Relaxed structures: Pnma SnS(100) on Pn-3m Cu2O(110)

3 cells of SnS(100) on 2 of Cu2O(110), with [001] along [001]; the film is strained by +0.9% and −4.2% in the plane and +1.5% along its normal. The learned potential PET-MAD placed the film on the substrate, for up to three pairs of terminations. DFT then relaxed up to 6 Å on each side of the interface, with the rest of the substrate held and the rest of the film rigid, and the same atoms of each slab alone.

The interface (64 Cu, 32 O, 24 S and 24 Sn atoms), relaxed in r2SCAN+rVV10:
144
Lattice="4.2398 0 0 0 11.9919 0 0 0 57.6" pbc="T T F"
Cu 1.817 3.002 6.641
Cu 1.817 8.998 6.641
O 2.245 0.005 7.323
O 0.049 3.002 7.294
O 2.245 6.001 7.323
O 0.049 8.998 7.294
Cu 3.363 1.411 7.452
Cu 3.365 4.595 7.456
Cu 3.363 7.407 7.452
Cu 3.365 10.591 7.456
Cu 1.143 0.005 8.77
Cu 1.143 6.001 8.77
Cu 0.923 2.997 8.957
Cu 0.923 8.993 8.957
O 0.05 0.005 10.27
Cu 3.24 1.518 10.313
O 2.153 3.004 10.336
Cu 3.244 4.486 10.308
O 0.05 6.001 10.27
Cu 3.24 7.514 10.313
O 2.153 9 10.336
Cu 3.244 10.482 10.308
Cu 1.06 0 11.792
Cu 1.06 2.998 11.792
Cu 1.06 5.996 11.792
Cu 1.06 8.994 11.792
O 2.12 0 13.291
Cu 3.18 1.499 13.291
O 0 2.998 13.291
Cu 3.18 4.497 13.291
O 2.12 5.996 13.291
Cu 3.18 7.495 13.291
O 0 8.994 13.291
Cu 3.18 10.493 13.291
Cu 1.06 0 14.79
Cu 1.06 2.998 14.79
Cu 1.06 5.996 14.79
Cu 1.06 8.994 14.79
O 0 0 16.289
Cu 3.18 1.499 16.289
O 2.12 2.998 16.289
Cu 3.18 4.497 16.289
O 0 5.996 16.289
Cu 3.18 7.495 16.289
O 2.12 8.994 16.289
Cu 3.18 10.493 16.289
Cu 1.06 0 17.788
Cu 1.06 2.998 17.788
Cu 1.06 5.996 17.788
Cu 1.06 8.994 17.788
O 2.12 0 19.287
Cu 3.18 1.499 19.287
O 0 2.998 19.287
Cu 3.18 4.497 19.287
O 2.12 5.996 19.287
Cu 3.18 7.495 19.287
O 0 8.994 19.287
Cu 3.18 10.493 19.287
Cu 1.06 0 20.786
Cu 1.06 2.998 20.786
Cu 1.06 5.996 20.786
Cu 1.06 8.994 20.786
O 0 0 22.285
Cu 3.18 1.499 22.285
O 2.12 2.998 22.285
Cu 3.18 4.497 22.285
O 0 5.996 22.285
Cu 3.18 7.495 22.285
O 2.12 8.994 22.285
Cu 3.18 10.493 22.285
Cu 1.06 0 23.784
Cu 1.06 2.998 23.784
Cu 1.06 5.996 23.784
Cu 1.06 8.994 23.784
Cu 3.159 7.481 25.225
O 4.194 8.995 25.24
Cu 3.156 10.507 25.226
O 2.13 0.035 25.267
Cu 3.212 1.518 25.28
O 0.057 2.997 25.316
Cu 3.212 4.476 25.28
O 2.133 5.96 25.264
Cu 0.963 -0.001 26.687
Cu 0.971 5.988 26.687
Cu 0.932 8.989 26.796
Cu 1.079 2.996 26.853
O 4.058 6.053 28.116
Cu 2.955 7.537 28.058
Cu 2.949 10.434 28.062
O 4.048 11.921 28.115
Cu 3.018 1.485 28.173
Cu 3.027 4.497 28.172
O 2.032 2.993 28.392
O 1.876 8.983 28.352
Cu 1.027 6.5 29.496
Cu 1.028 11.497 29.493
Sn 3.825 8.998 30.73
Sn 3.66 1.202 31.002
Sn 3.66 4.804 31.003
S 2.084 6.988 31.3
S 2.083 11.012 31.298
S 1.78 3.002 31.52
S 4.014 9.001 33.434
S 3.996 0.987 33.653
S 3.996 5.021 33.653
Sn 1.442 7.019 33.934
Sn 1.443 10.983 33.933
Sn 1.449 3.005 34.069
Sn 2.442 1.012 36.648
Sn 2.442 5.009 36.648
Sn 2.442 9.006 36.648
S 4.165 3 37.002
S 4.165 6.997 37.002
S 4.165 10.995 37.002
S 2.046 1.005 39.246
S 2.046 5.003 39.246
S 2.046 9 39.246
Sn 0.327 3.011 39.6
Sn 0.327 7.008 39.6
Sn 0.327 11.005 39.6
Sn 3.617 1.024 42.314
Sn 3.617 5.021 42.314
Sn 3.617 9.018 42.314
S 1.896 3.03 42.67
S 1.896 7.027 42.67
S 1.896 11.024 42.67
S 4.015 1.034 44.91
S 4.015 5.031 44.91
S 4.015 9.029 44.91
Sn 1.496 3.021 45.266
Sn 1.496 7.019 45.266
Sn 1.496 11.016 45.266
Sn 2.328 1.029 48.027
Sn 2.328 5.026 48.027
Sn 2.328 9.023 48.027
S 4.069 3.029 48.371
S 4.069 7.026 48.371
S 4.069 11.023 48.371
S 1.938 1.031 50.583
S 1.938 5.028 50.583
S 1.938 9.026 50.583
Sn 0.183 3.028 50.944
Sn 0.183 7.025 50.944
Sn 0.183 11.023 50.944

The strained slab of Pnma SnS(100) alone (24 S and 24 Sn atoms), relaxed in r2SCAN+rVV10:
48
Lattice="4.2398 0 0 0 11.9919 0 0 0 33.6" pbc="T T F"
Sn 3.696 1 6.815
Sn 3.696 4.997 6.817
Sn 3.696 8.995 6.817
S 1.949 2.999 7.189
S 1.95 6.996 7.19
S 1.95 10.994 7.19
S 4.062 1.001 9.376
S 4.062 4.999 9.378
S 4.062 8.996 9.377
Sn 1.559 3.001 9.753
Sn 1.559 6.998 9.754
Sn 1.559 10.995 9.754
Sn 2.406 1.008 12.494
Sn 2.406 5.006 12.494
Sn 2.406 9.003 12.494
S 4.129 2.997 12.847
S 4.129 6.994 12.847
S 4.129 10.992 12.847
S 2.01 1.002 15.091
S 2.01 4.999 15.091
S 2.01 8.996 15.091
Sn 0.291 3.007 15.446
Sn 0.291 7.005 15.446
Sn 0.291 11.002 15.446
Sn 3.581 1.021 18.16
Sn 3.581 5.018 18.16
Sn 3.581 9.015 18.16
S 1.861 3.027 18.516
S 1.861 7.024 18.516
S 1.861 11.021 18.516
S 3.98 1.031 20.755
S 3.98 5.028 20.755
S 3.98 9.025 20.755
Sn 1.46 3.018 21.112
Sn 1.46 7.015 21.112
Sn 1.46 11.012 21.112
Sn 2.292 1.026 23.873
Sn 2.292 5.023 23.873
Sn 2.292 9.02 23.873
S 4.033 3.026 24.217
S 4.033 7.023 24.217
S 4.033 11.02 24.217
S 1.903 1.028 26.429
S 1.903 5.025 26.429
S 1.903 9.022 26.429
Sn 0.147 3.025 26.789
Sn 0.147 7.022 26.789
Sn 0.147 11.019 26.789
